Relaxed structures from a DFT study of Mn at the Σ17 (410)[001] symmetric tilt grain boundary in fcc Cu

They can include metastable forms and reference structures, such as a clean host or a free molecule. Learned potentials proposed many of the starting structures, and made any amorphous part.

A periodic cell (Cu161Mn, net moment 4.5 μB), relaxed in r2SCAN with the first 27 atoms held:
162
Lattice="5.3635 -7.3714 0 5.3635 7.3714 0 0 0 23.923" pbc="T T T"
Cu 3.576 -4.219 0
Cu 7.151 -4.219 0
Cu 1.788 -2.368 0
Cu 5.363 -2.368 0
Cu 8.939 -2.368 0
Cu 3.576 -0.563 0
Cu 7.151 -0.563 0
Cu 5.363 3.152 0
Cu 5.363 6.808 0
Cu 5.363 -5.794 1.153
Cu 3.576 1.577 1.153
Cu 7.151 1.577 1.153
Cu 1.788 -0.205 1.53
Cu 5.363 -0.205 1.53
Cu 8.939 -0.205 1.53
Cu 3.576 -2.046 1.851
Cu 7.151 -2.046 1.851
Cu 5.363 5.325 1.851
Cu 3.576 -2.046 22.072
Cu 7.151 -2.046 22.072
Cu 5.363 5.325 22.072
Cu 1.788 -0.205 22.393
Cu 5.363 -0.205 22.393
Cu 8.939 -0.205 22.393
Cu 5.363 -5.794 22.77
Cu 3.576 1.577 22.77
Cu 7.151 1.577 22.77
Cu 5.364 -3.661 2.192
Cu 3.576 3.71 2.193
Cu 7.151 3.71 2.193
Cu 1.788 2.006 2.732
Cu 5.364 2.006 2.734
Cu 8.94 2.006 2.732
Cu 5.364 -7.179 3.202
Cu 3.577 0.191 3.203
Cu 7.152 0.191 3.203
Cu 1.791 -1.552 3.61
Cu 5.366 -1.553 3.611
Cu 8.94 -1.551 3.609
Cu 3.578 -3.253 4.021
Cu 7.152 -3.253 4.022
Cu 5.365 4.12 4.022
Cu 5.366 -4.968 4.432
Cu 3.577 2.403 4.432
Cu 7.154 2.403 4.432
Cu 5.366 0.648 4.89
Cu 1.791 0.651 4.888
Cu 8.941 0.651 4.889
Cu 3.581 -1.101 5.349
Cu 7.154 -1.101 5.35
Cu 5.368 6.275 5.345
Cu 5.368 -2.828 5.775
Cu 3.579 4.545 5.771
Cu 7.158 4.545 5.771
Cu 3.58 -4.548 6.18
Cu 7.157 -4.548 6.18
Cu 5.369 2.819 6.174
Cu 5.369 -6.271 6.602
Cu 3.583 1.096 6.601
Cu 7.155 1.095 6.601
Cu 5.371 -0.658 7.064
Cu 1.794 -0.65 7.055
Cu 8.947 -0.65 7.055
Cu 3.584 -2.408 7.523
Cu 7.159 -2.408 7.523
Cu 5.371 4.963 7.503
Cu 5.371 -4.12 7.936
Cu 3.59 3.246 7.928
Cu 7.153 3.246 7.928
Cu 5.371 1.542 8.342
Cu 1.797 1.552 8.34
Cu 8.945 1.552 8.341
Cu 3.582 -0.197 8.744
Cu 7.163 -0.197 8.744
Cu 5.372 7.18 8.742
Cu 1.779 -2.003 9.199
Cu 5.373 -2.017 9.242
Cu 8.968 -2.003 9.2
Cu 3.561 -3.713 9.766
Cu 7.184 -3.712 9.765
Cu 5.373 3.66 9.764
Cu 5.373 -5.318 10.104
Cu 3.598 2.029 10.098
Cu 7.147 2.028 10.098
Cu 1.79 0.215 10.417
Cu 5.374 0.179 10.426
Cu 8.958 0.213 10.418
Cu 3.53 -1.563 10.796
Cu 7.217 -1.563 10.796
Cu 5.376 5.799 10.806
Cu 5.374 -6.801 11.958
Mn 5.373 -3.136 11.959
Cu 3.593 0.55 11.958
Cu 7.155 0.55 11.958
Cu 1.837 2.33 11.959
Cu 8.91 2.33 11.961
Cu 5.372 2.357 11.96
Cu 3.588 4.209 11.962
Cu 7.159 4.207 11.962
Cu 3.529 -1.566 13.124
Cu 7.216 -1.566 13.124
Cu 5.373 5.796 13.113
Cu 1.789 0.214 13.5
Cu 5.372 0.18 13.492
Cu 8.956 0.214 13.5
Cu 5.372 -5.32 13.814
Cu 3.597 2.027 13.82
Cu 7.146 2.027 13.82
Cu 3.56 -3.715 14.157
Cu 7.183 -3.714 14.156
Cu 5.371 3.658 14.157
Cu 1.777 -2.005 14.721
Cu 5.372 -2.017 14.677
Cu 8.966 -2.004 14.721
Cu 3.581 -0.198 15.175
Cu 7.162 -0.198 15.175
Cu 5.371 7.179 15.176
Cu 5.37 1.54 15.58
Cu 1.797 1.55 15.581
Cu 8.945 1.55 15.581
Cu 5.371 -4.122 15.983
Cu 3.588 3.244 15.992
Cu 7.152 3.244 15.992
Cu 3.582 -2.408 16.397
Cu 7.158 -2.408 16.397
Cu 5.37 4.962 16.417
Cu 1.793 -0.65 16.866
Cu 5.369 -0.659 16.857
Cu 8.945 -0.65 16.866
Cu 5.369 -6.273 17.319
Cu 3.582 1.094 17.319
Cu 7.155 1.093 17.319
Cu 3.58 -4.548 17.741
Cu 7.156 -4.548 17.741
Cu 5.369 2.819 17.747
Cu 5.367 -2.828 18.145
Cu 3.578 4.544 18.15
Cu 7.157 4.544 18.15
Cu 3.58 -1.1 18.572
Cu 7.154 -1.1 18.572
Cu 5.367 6.275 18.576
Cu 5.367 0.647 19.03
Cu 1.792 0.651 19.032
Cu 8.941 0.651 19.032
Cu 5.365 -4.968 19.489
Cu 3.577 2.402 19.49
Cu 7.154 2.403 19.49
Cu 3.578 -3.252 19.901
Cu 7.152 -3.252 19.901
Cu 5.365 4.121 19.901
Cu 1.79 -1.551 20.311
Cu 5.365 -1.553 20.31
Cu 8.94 -1.551 20.311
Cu 5.365 -7.179 20.721
Cu 3.578 0.191 20.72
Cu 7.152 0.191 20.72
Cu 1.788 2.006 21.19
Cu 5.364 2.006 21.189
Cu 8.94 2.006 21.19
Cu 5.364 -3.661 21.729
Cu 3.576 3.71 21.728
Cu 7.152 3.711 21.728

A periodic cell (Cu161Mn, net moment 4.4 μB), relaxed in r2SCAN with the first 27 atoms held:
162
Lattice="5.3635 -7.3714 0 5.3635 7.3714 0 0 0 23.923" pbc="T T T"
Cu 3.576 -4.219 0
Cu 7.151 -4.219 0
Cu 1.788 -2.368 0
Cu 5.363 -2.368 0
Cu 8.939 -2.368 0
Cu 3.576 -0.563 0
Cu 7.151 -0.563 0
Cu 5.363 3.152 0
Cu 5.363 6.808 0
Cu 5.363 -5.794 1.153
Cu 3.576 1.577 1.153
Cu 7.151 1.577 1.153
Cu 1.788 -0.205 1.53
Cu 5.363 -0.205 1.53
Cu 8.939 -0.205 1.53
Cu 3.576 -2.046 1.851
Cu 7.151 -2.046 1.851
Cu 5.363 5.325 1.851
Cu 3.576 -2.046 22.072
Cu 7.151 -2.046 22.072
Cu 5.363 5.325 22.072
Cu 1.788 -0.205 22.393
Cu 5.363 -0.205 22.393
Cu 8.939 -0.205 22.393
Cu 5.363 -5.794 22.77
Cu 3.576 1.577 22.77
Cu 7.151 1.577 22.77
Cu 5.364 -3.662 2.191
Cu 3.576 3.709 2.191
Cu 7.151 3.71 2.191
Cu 1.788 2.006 2.731
Cu 5.364 2.005 2.732
Cu 8.939 2.005 2.731
Cu 5.365 -7.179 3.201
Cu 3.576 0.192 3.201
Cu 7.153 0.191 3.199
Cu 1.79 -1.551 3.608
Cu 5.366 -1.553 3.607
Cu 8.942 -1.553 3.607
Cu 3.576 -3.253 4.018
Cu 7.153 -3.254 4.019
Cu 5.367 4.119 4.018
Cu 5.364 -4.968 4.43
Cu 3.58 2.403 4.431
Cu 7.154 2.401 4.43
Cu 5.367 0.647 4.886
Cu 8.941 0.647 4.887
Cu 1.791 0.653 4.887
Cu 3.581 -1.098 5.343
Cu 7.156 -1.1 5.34
Cu 5.367 6.273 5.343
Cu 5.366 -2.827 5.765
Cu 3.583 4.544 5.765
Cu 7.156 4.545 5.768
Cu 3.575 -4.551 6.174
Cu 7.156 -4.547 6.174
Cu 5.376 2.82 6.174
Cu 5.364 -6.275 6.598
Cu 3.587 1.097 6.597
Cu 7.158 1.088 6.599
Cu 1.795 -0.647 7.048
Cu 5.372 -0.657 7.058
Cu 8.946 -0.657 7.06
Cu 3.581 -2.406 7.508
Cu 7.16 -2.4 7.502
Cu 5.374 4.966 7.509
Cu 5.356 -4.122 7.915
Cu 3.6 3.25 7.915
Cu 7.16 3.245 7.931
Cu 1.796 1.549 8.327
Cu 5.385 1.542 8.338
Cu 8.933 1.542 8.339
Cu 3.587 -0.192 8.74
Cu 5.372 7.179 8.739
Cu 7.161 -0.212 8.756
Cu 1.8 -1.995 9.187
Cu 5.356 -2.014 9.221
Cu 8.966 -2.014 9.226
Cu 7.161 -3.711 9.675
Cu 3.563 -3.707 9.766
Cu 5.397 3.666 9.765
Cu 5.349 -5.327 10.079
Cu 3.609 2.046 10.079
Cu 7.161 2.022 10.111
Cu 1.799 0.229 10.412
Cu 5.373 0.186 10.425
Cu 8.95 0.184 10.425
Cu 3.544 -1.559 10.8
Cu 7.158 -1.623 10.804
Cu 5.423 5.814 10.799
Cu 3.694 4.293 11.917
Cu 5.368 -6.804 11.96
Mn 7.16 -4.9 11.965
Cu 5.261 -3.079 11.953
Cu 7.161 0.523 11.959
Cu 3.591 0.568 11.959
Cu 5.373 2.352 11.961
Cu 8.947 2.35 11.96
Cu 7.161 4.198 11.969
Cu 3.549 -1.566 13.119
Cu 7.165 -1.637 13.11
Cu 5.4 5.802 13.117
Cu 1.795 0.22 13.504
Cu 5.373 0.182 13.492
Cu 8.946 0.183 13.493
Cu 5.348 -5.333 13.844
Cu 3.606 2.038 13.844
Cu 7.159 2.02 13.808
Cu 3.563 -3.712 14.157
Cu 5.389 3.659 14.158
Cu 7.158 -3.717 14.255
Cu 1.793 -2.002 14.723
Cu 5.358 -2.018 14.697
Cu 8.96 -2.017 14.702
Cu 3.585 -0.198 15.178
Cu 7.158 -0.218 15.161
Cu 5.368 7.172 15.178
Cu 1.794 1.541 15.594
Cu 5.384 1.536 15.584
Cu 8.931 1.537 15.584
Cu 5.353 -4.127 16.007
Cu 3.598 3.244 16.007
Cu 7.157 3.24 15.988
Cu 3.578 -2.409 16.41
Cu 7.157 -2.402 16.422
Cu 5.373 4.962 16.412
Cu 1.793 -0.652 16.871
Cu 5.369 -0.66 16.862
Cu 8.943 -0.659 16.864
Cu 5.363 -6.28 17.322
Cu 3.585 1.091 17.323
Cu 7.156 1.083 17.321
Cu 3.573 -4.553 17.748
Cu 7.156 -4.55 17.747
Cu 5.375 2.817 17.748
Cu 5.363 -2.83 18.156
Cu 3.582 4.542 18.156
Cu 7.155 4.542 18.153
Cu 3.579 -1.1 18.578
Cu 7.154 -1.101 18.582
Cu 5.366 6.271 18.578
Cu 1.79 0.649 19.033
Cu 5.367 0.645 19.035
Cu 8.941 0.645 19.035
Cu 5.363 -4.971 19.491
Cu 3.579 2.4 19.491
Cu 7.153 2.398 19.492
Cu 3.576 -3.253 19.904
Cu 7.153 -3.254 19.904
Cu 5.366 4.118 19.904
Cu 1.789 -1.552 20.312
Cu 5.364 -1.553 20.314
Cu 8.941 -1.553 20.314
Cu 5.365 -7.181 20.722
Cu 3.576 0.191 20.722
Cu 7.153 0.19 20.724
Cu 1.789 2.005 21.19
Cu 5.364 2.005 21.191
Cu 8.94 2.005 21.191
Cu 5.364 -3.662 21.731
Cu 3.576 3.71 21.73
Cu 7.151 3.71 21.73

A periodic cell (Cu161Mn, net moment 4.2 μB), relaxed in r2SCAN with the first 27 atoms held:
162
Lattice="5.3635 -7.3714 0 5.3635 7.3714 0 0 0 23.923" pbc="T T T"
Cu 3.576 -4.219 0
Cu 7.151 -4.219 0
Cu 1.788 -2.368 0
Cu 5.363 -2.368 0
Cu 8.939 -2.368 0
Cu 3.576 -0.563 0
Cu 7.151 -0.563 0
Cu 5.363 3.152 0
Cu 5.363 6.808 0
Cu 5.363 -5.794 1.153
Cu 3.576 1.577 1.153
Cu 7.151 1.577 1.153
Cu 1.788 -0.205 1.53
Cu 5.363 -0.205 1.53
Cu 8.939 -0.205 1.53
Cu 3.576 -2.046 1.851
Cu 7.151 -2.046 1.851
Cu 5.363 5.325 1.851
Cu 3.576 -2.046 22.072
Cu 7.151 -2.046 22.072
Cu 5.363 5.325 22.072
Cu 1.788 -0.205 22.393
Cu 5.363 -0.205 22.393
Cu 8.939 -0.205 22.393
Cu 5.363 -5.794 22.77
Cu 3.576 1.577 22.77
Cu 7.151 1.577 22.77
Cu 5.364 -3.662 2.192
Cu 3.575 3.709 2.191
Cu 7.152 3.709 2.191
Cu 1.789 2.005 2.731
Cu 5.364 2.005 2.729
Cu 8.939 2.006 2.731
Cu 5.365 -7.18 3.2
Cu 3.578 0.188 3.201
Cu 7.151 0.188 3.201
Cu 1.791 -1.553 3.608
Cu 5.365 -1.557 3.61
Cu 8.941 -1.553 3.608
Cu 3.576 -3.255 4.021
Cu 7.154 -3.255 4.021
Cu 5.365 4.114 4.015
Cu 5.366 -4.97 4.431
Cu 3.581 2.398 4.431
Cu 7.151 2.398 4.431
Cu 1.794 0.648 4.885
Cu 5.367 0.644 4.885
Cu 8.939 0.648 4.884
Cu 3.581 -1.105 5.348
Cu 7.155 -1.105 5.346
Cu 5.367 6.27 5.338
Cu 5.369 -2.833 5.776
Cu 3.588 4.54 5.764
Cu 7.148 4.54 5.764
Cu 3.571 -4.556 6.173
Cu 7.166 -4.557 6.173
Cu 5.369 2.812 6.177
Cu 5.368 -6.283 6.59
Cu 3.587 1.087 6.605
Cu 7.152 1.087 6.604
Cu 5.371 -0.667 7.065
Cu 1.795 -0.645 7.051
Cu 8.946 -0.645 7.051
Cu 3.564 -2.419 7.511
Cu 7.178 -2.419 7.51
Cu 5.371 4.97 7.5
Cu 5.372 -4.145 7.908
Cu 3.605 3.24 7.931
Cu 7.138 3.24 7.931
Cu 1.8 1.56 8.34
Cu 8.941 1.56 8.34
Cu 5.371 1.523 8.353
Cu 5.372 7.2 8.744
Cu 3.576 -0.199 8.763
Cu 7.168 -0.199 8.763
Cu 1.77 -1.99 9.193
Cu 8.977 -1.988 9.192
Mn 5.373 -2.059 9.312
Cu 3.502 -3.726 9.78
Cu 7.243 -3.726 9.779
Cu 5.371 3.666 9.772
Cu 5.373 -5.263 10.116
Cu 3.619 2.012 10.108
Cu 7.126 2.014 10.109
Cu 1.781 0.24 10.42
Cu 8.966 0.241 10.421
Cu 5.373 0.185 10.478
Cu 3.472 -1.579 10.842
Cu 7.277 -1.579 10.842
Cu 5.374 5.809 10.81
Cu 5.371 -3.134 11.945
Cu 5.374 -6.787 11.959
Cu 3.567 0.561 11.974
Cu 7.178 0.561 11.974
Cu 1.802 2.381 11.973
Cu 5.372 2.359 11.974
Cu 8.941 2.38 11.973
Cu 3.611 4.208 12.034
Cu 7.133 4.207 12.031
Cu 3.602 -1.579 13.136
Cu 7.142 -1.579 13.136
Cu 5.373 5.807 13.118
Cu 1.789 0.207 13.501
Cu 5.371 0.209 13.494
Cu 8.955 0.206 13.5
Cu 5.372 -5.326 13.825
Cu 3.583 2.045 13.823
Cu 7.16 2.045 13.823
Cu 3.585 -3.712 14.174
Cu 7.157 -3.712 14.174
Cu 5.372 3.665 14.162
Cu 1.796 -2.006 14.7
Cu 5.371 -2.004 14.724
Cu 8.947 -2.006 14.699
Cu 3.583 -0.189 15.175
Cu 7.158 -0.189 15.175
Cu 5.371 7.178 15.178
Cu 1.795 1.55 15.586
Cu 8.946 1.549 15.585
Cu 5.37 1.551 15.582
Cu 5.37 -4.122 15.996
Cu 3.584 3.251 15.993
Cu 7.156 3.251 15.993
Cu 3.579 -2.402 16.408
Cu 7.161 -2.402 16.408
Cu 5.37 4.968 16.404
Cu 1.793 -0.651 16.863
Cu 8.944 -0.651 16.863
Cu 5.369 -0.647 16.867
Cu 5.368 -6.274 17.322
Cu 3.58 1.098 17.322
Cu 7.156 1.098 17.321
Cu 3.58 -4.545 17.745
Cu 7.156 -4.545 17.745
Cu 5.368 2.825 17.745
Cu 5.367 -2.824 18.15
Cu 3.581 4.546 18.151
Cu 7.154 4.547 18.151
Cu 3.579 -1.096 18.576
Cu 7.155 -1.096 18.576
Cu 5.367 6.275 18.575
Cu 1.79 0.651 19.032
Cu 5.367 0.652 19.034
Cu 8.942 0.651 19.032
Cu 5.365 -4.967 19.491
Cu 3.577 2.404 19.491
Cu 7.153 2.404 19.491
Cu 3.577 -3.25 19.902
Cu 7.152 -3.25 19.902
Cu 5.365 4.122 19.902
Cu 1.789 -1.55 20.311
Cu 5.365 -1.55 20.312
Cu 8.941 -1.55 20.311
Cu 5.365 -7.179 20.721
Cu 3.576 0.193 20.721
Cu 7.153 0.193 20.721
Cu 1.789 2.007 21.19
Cu 5.364 2.008 21.19
Cu 8.94 2.007 21.19
Cu 5.364 -3.661 21.73
Cu 3.576 3.711 21.729
Cu 7.152 3.711 21.729

A periodic cell (Cu161Mn, net moment 4.2 μB), relaxed in r2SCAN with the first 27 atoms held:
162
Lattice="5.3635 -7.3714 0 5.3635 7.3714 0 0 0 23.923" pbc="T T T"
Cu 3.576 -4.219 0
Cu 7.151 -4.219 0
Cu 1.788 -2.368 0
Cu 5.363 -2.368 0
Cu 8.939 -2.368 0
Cu 3.576 -0.563 0
Cu 7.151 -0.563 0
Cu 5.363 3.152 0
Cu 5.363 6.808 0
Cu 5.363 -5.794 1.153
Cu 3.576 1.577 1.153
Cu 7.151 1.577 1.153
Cu 1.788 -0.205 1.53
Cu 5.363 -0.205 1.53
Cu 8.939 -0.205 1.53
Cu 3.576 -2.046 1.851
Cu 7.151 -2.046 1.851
Cu 5.363 5.325 1.851
Cu 3.576 -2.046 22.072
Cu 7.151 -2.046 22.072
Cu 5.363 5.325 22.072
Cu 1.788 -0.205 22.393
Cu 5.363 -0.205 22.393
Cu 8.939 -0.205 22.393
Cu 5.363 -5.794 22.77
Cu 3.576 1.577 22.77
Cu 7.151 1.577 22.77
Cu 5.364 -3.662 2.192
Cu 3.576 3.71 2.191
Cu 7.151 3.71 2.191
Cu 1.788 2.005 2.733
Cu 5.364 2.006 2.733
Cu 8.939 2.006 2.733
Cu 5.365 -7.178 3.202
Cu 3.576 0.19 3.201
Cu 7.153 0.191 3.201
Cu 1.79 -1.551 3.608
Cu 5.366 -1.552 3.605
Cu 8.942 -1.551 3.608
Cu 3.575 -3.252 4.02
Cu 7.155 -3.253 4.02
Cu 5.365 4.12 4.019
Cu 5.365 -4.968 4.434
Cu 3.58 2.402 4.432
Cu 7.152 2.402 4.432
Cu 5.367 0.643 4.885
Cu 1.792 0.651 4.89
Cu 8.941 0.651 4.89
Cu 3.58 -1.101 5.347
Cu 7.156 -1.101 5.348
Cu 5.368 6.278 5.345
Cu 5.368 -2.823 5.759
Cu 3.584 4.547 5.768
Cu 7.153 4.547 5.769
Cu 3.572 -4.548 6.175
Cu 7.165 -4.548 6.175
Cu 5.369 2.819 6.173
Cu 5.369 -6.27 6.606
Cu 3.591 1.091 6.6
Cu 7.146 1.091 6.601
Cu 5.371 -0.665 7.068
Cu 1.795 -0.647 7.057
Cu 8.946 -0.646 7.057
Cu 3.576 -2.407 7.515
Cu 7.166 -2.407 7.514
Cu 5.371 4.973 7.507
Cu 5.372 -4.114 7.9
Cu 3.606 3.253 7.926
Cu 7.137 3.252 7.927
Cu 5.371 1.538 8.345
Cu 1.818 1.553 8.336
Cu 8.924 1.553 8.336
Cu 3.587 -0.208 8.755
Cu 7.158 -0.209 8.755
Cu 5.373 7.195 8.751
Cu 1.777 -1.979 9.209
Cu 5.372 -2.047 9.236
Cu 8.969 -1.981 9.21
Cu 3.5 -3.688 9.747
Cu 7.242 -3.689 9.743
Cu 5.375 3.666 9.77
Mn 5.371 -5.256 10.148
Cu 3.601 2.025 10.107
Cu 7.145 2.021 10.106
Cu 1.806 0.2 10.444
Cu 5.373 0.179 10.427
Cu 8.941 0.197 10.445
Cu 3.587 -1.588 10.817
Cu 7.16 -1.59 10.817
Cu 5.375 5.806 10.813
Cu 5.372 -6.823 11.995
Cu 5.369 -3.158 12.046
Cu 7.149 0.55 11.969
Cu 3.597 0.552 11.969
Cu 1.84 2.379 11.987
Cu 5.373 2.357 11.968
Cu 8.902 2.377 11.989
Cu 3.608 4.226 11.959
Cu 7.137 4.225 11.954
Cu 3.572 -1.588 13.124
Cu 7.172 -1.589 13.124
Cu 5.373 5.777 13.123
Cu 1.804 0.202 13.5
Cu 5.372 0.184 13.505
Cu 8.939 0.201 13.501
Cu 5.372 -5.316 13.813
Cu 3.596 2.028 13.832
Cu 7.146 2.027 13.833
Cu 3.57 -3.718 14.179
Cu 7.173 -3.718 14.179
Cu 5.371 3.65 14.169
Cu 1.79 -2.009 14.711
Cu 5.371 -2.021 14.702
Cu 8.953 -2.01 14.71
Cu 3.583 -0.204 15.178
Cu 7.157 -0.204 15.178
Cu 5.371 7.178 15.167
Cu 1.795 1.543 15.583
Cu 5.37 1.537 15.591
Cu 8.946 1.543 15.583
Cu 5.37 -4.13 15.995
Cu 3.587 3.244 15.997
Cu 7.154 3.244 15.996
Cu 3.581 -2.411 16.408
Cu 7.159 -2.411 16.408
Cu 5.37 4.964 16.41
Cu 1.792 -0.655 16.865
Cu 5.368 -0.66 16.865
Cu 8.946 -0.655 16.864
Cu 5.368 -6.28 17.32
Cu 3.58 1.091 17.323
Cu 7.157 1.091 17.323
Cu 3.579 -4.552 17.746
Cu 7.157 -4.552 17.746
Cu 5.369 2.819 17.748
Cu 5.367 -2.831 18.151
Cu 3.579 4.542 18.153
Cu 7.155 4.542 18.153
Cu 3.579 -1.101 18.576
Cu 7.155 -1.101 18.576
Cu 5.367 6.271 18.576
Cu 1.79 0.647 19.033
Cu 5.367 0.646 19.034
Cu 8.942 0.647 19.033
Cu 5.365 -4.971 19.49
Cu 3.578 2.4 19.492
Cu 7.153 2.4 19.492
Cu 3.577 -3.253 19.903
Cu 7.152 -3.253 19.903
Cu 5.365 4.119 19.903
Cu 1.789 -1.553 20.312
Cu 5.365 -1.553 20.312
Cu 8.94 -1.553 20.312
Cu 5.364 -7.181 20.722
Cu 3.577 0.19 20.721
Cu 7.153 0.19 20.721
Cu 1.788 2.005 21.19
Cu 5.364 2.005 21.19
Cu 8.94 2.005 21.19
Cu 5.364 -3.662 21.73
Cu 3.576 3.71 21.73
Cu 7.152 3.71 21.73

A periodic cell (Cu161Mn, net moment 4.2 μB), relaxed in r2SCAN with the first 27 atoms held:
162
Lattice="5.3635 -7.3714 0 5.3635 7.3714 0 0 0 23.923" pbc="T T T"
Cu 3.576 -4.219 0
Cu 7.151 -4.219 0
Cu 1.788 -2.368 0
Cu 5.363 -2.368 0
Cu 8.939 -2.368 0
Cu 3.576 -0.563 0
Cu 7.151 -0.563 0
Cu 5.363 3.152 0
Cu 5.363 6.808 0
Cu 5.363 -5.794 1.153
Cu 3.576 1.577 1.153
Cu 7.151 1.577 1.153
Cu 1.788 -0.205 1.53
Cu 5.363 -0.205 1.53
Cu 8.939 -0.205 1.53
Cu 3.576 -2.046 1.851
Cu 7.151 -2.046 1.851
Cu 5.363 5.325 1.851
Cu 3.576 -2.046 22.072
Cu 7.151 -2.046 22.072
Cu 5.363 5.325 22.072
Cu 1.788 -0.205 22.393
Cu 5.363 -0.205 22.393
Cu 8.939 -0.205 22.393
Cu 5.363 -5.794 22.77
Cu 3.576 1.577 22.77
Cu 7.151 1.577 22.77
Cu 5.364 -3.661 2.193
Cu 3.575 3.71 2.193
Cu 7.152 3.71 2.191
Cu 1.788 2.005 2.734
Cu 5.362 2.006 2.731
Cu 8.942 2.006 2.731
Cu 5.366 -7.18 3.202
Cu 3.575 0.191 3.202
Cu 7.152 0.192 3.198
Cu 1.79 -1.553 3.608
Cu 5.364 -1.552 3.609
Cu 8.943 -1.553 3.609
Cu 3.578 -3.253 4.021
Cu 7.153 -3.253 4.022
Cu 5.365 4.118 4.021
Cu 5.367 -4.969 4.435
Cu 3.576 2.403 4.434
Cu 7.154 2.4 4.424
Cu 1.791 0.649 4.893
Cu 5.364 0.651 4.885
Cu 8.944 0.651 4.885
Cu 3.577 -1.101 5.346
Cu 7.156 -1.096 5.337
Cu 5.371 6.27 5.346
Cu 5.367 -2.828 5.772
Cu 3.583 4.544 5.771
Cu 7.156 4.538 5.769
Cu 3.577 -4.551 6.175
Cu 7.157 -4.549 6.185
Cu 5.372 2.82 6.174
Cu 5.369 -6.278 6.603
Cu 3.581 1.093 6.603
Cu 7.157 1.097 6.595
Cu 5.369 -0.648 7.048
Cu 8.949 -0.648 7.048
Cu 1.795 -0.667 7.06
Cu 3.579 -2.408 7.517
Cu 7.16 -2.397 7.502
Cu 5.375 4.964 7.517
Cu 5.364 -4.125 7.931
Cu 3.591 3.247 7.929
Cu 7.159 3.249 7.933
Cu 1.796 1.529 8.335
Cu 5.376 1.545 8.34
Cu 8.941 1.545 8.34
Cu 7.16 -0.184 8.741
Cu 3.581 -0.2 8.75
Cu 5.376 7.171 8.751
Cu 1.798 -2.02 9.239
Cu 5.367 -1.97 9.2
Cu 8.953 -1.97 9.2
Cu 3.61 -3.711 9.763
Mn 7.161 -3.712 9.819
Cu 5.347 3.661 9.763
Cu 5.346 -5.38 10.106
Cu 3.613 1.991 10.103
Cu 7.16 2.066 10.111
Cu 1.798 0.193 10.438
Cu 5.384 0.21 10.436
Cu 8.939 0.21 10.436
Cu 3.603 -1.582 10.813
Cu 7.16 -1.514 10.819
Cu 5.358 5.789 10.812
Cu 7.161 4.222 11.948
Cu 5.367 -6.827 11.976
Cu 5.397 -3.162 11.999
Cu 3.591 0.546 11.976
Cu 7.161 0.604 11.978
Cu 1.796 2.318 12.009
Cu 5.362 2.379 11.971
Cu 8.958 2.378 11.971
Cu 3.558 4.21 11.995
Cu 3.587 -1.593 13.121
Cu 7.16 -1.57 13.12
Cu 5.371 5.777 13.121
Cu 1.797 0.178 13.503
Cu 5.377 0.204 13.502
Cu 8.942 0.204 13.502
Cu 5.371 -5.34 13.828
Cu 3.584 2.032 13.827
Cu 7.16 2.056 13.833
Cu 3.592 -3.717 14.174
Cu 7.159 -3.712 14.163
Cu 5.363 3.654 14.175
Cu 1.796 -2.021 14.707
Cu 5.374 -2.008 14.706
Cu 8.944 -2.008 14.706
Cu 3.586 -0.202 15.172
Cu 7.159 -0.196 15.176
Cu 5.368 7.17 15.171
Cu 1.795 1.542 15.579
Cu 5.37 1.546 15.587
Cu 8.946 1.546 15.587
Cu 5.374 -4.126 15.993
Cu 3.579 3.246 15.993
Cu 7.158 3.245 16.002
Cu 3.584 -2.408 16.407
Cu 7.158 -2.407 16.406
Cu 5.369 4.963 16.407
Cu 1.794 -0.656 16.861
Cu 5.369 -0.654 16.865
Cu 8.945 -0.654 16.865
Cu 5.37 -6.279 17.32
Cu 3.579 1.092 17.32
Cu 7.156 1.093 17.322
Cu 7.156 -4.551 17.744
Cu 3.583 -4.549 17.747
Cu 5.366 2.822 17.746
Cu 5.368 -2.828 18.151
Cu 3.578 4.543 18.151
Cu 7.155 4.543 18.153
Cu 3.579 -1.1 18.576
Cu 7.155 -1.1 18.576
Cu 5.367 6.271 18.576
Cu 1.791 0.647 19.032
Cu 5.366 0.648 19.033
Cu 8.943 0.649 19.032
Cu 5.366 -4.97 19.491
Cu 3.576 2.401 19.491
Cu 7.153 2.401 19.49
Cu 3.578 -3.252 19.903
Cu 7.153 -3.252 19.902
Cu 5.364 4.119 19.903
Cu 1.789 -1.553 20.312
Cu 5.365 -1.552 20.312
Cu 8.94 -1.552 20.312
Cu 5.364 -7.181 20.721
Cu 3.577 0.19 20.721
Cu 7.153 0.191 20.721
Cu 1.788 2.005 21.19
Cu 5.364 2.006 21.19
Cu 8.94 2.006 21.19
Cu 5.364 -3.661 21.73
Cu 3.576 3.71 21.73
Cu 7.152 3.71 21.729
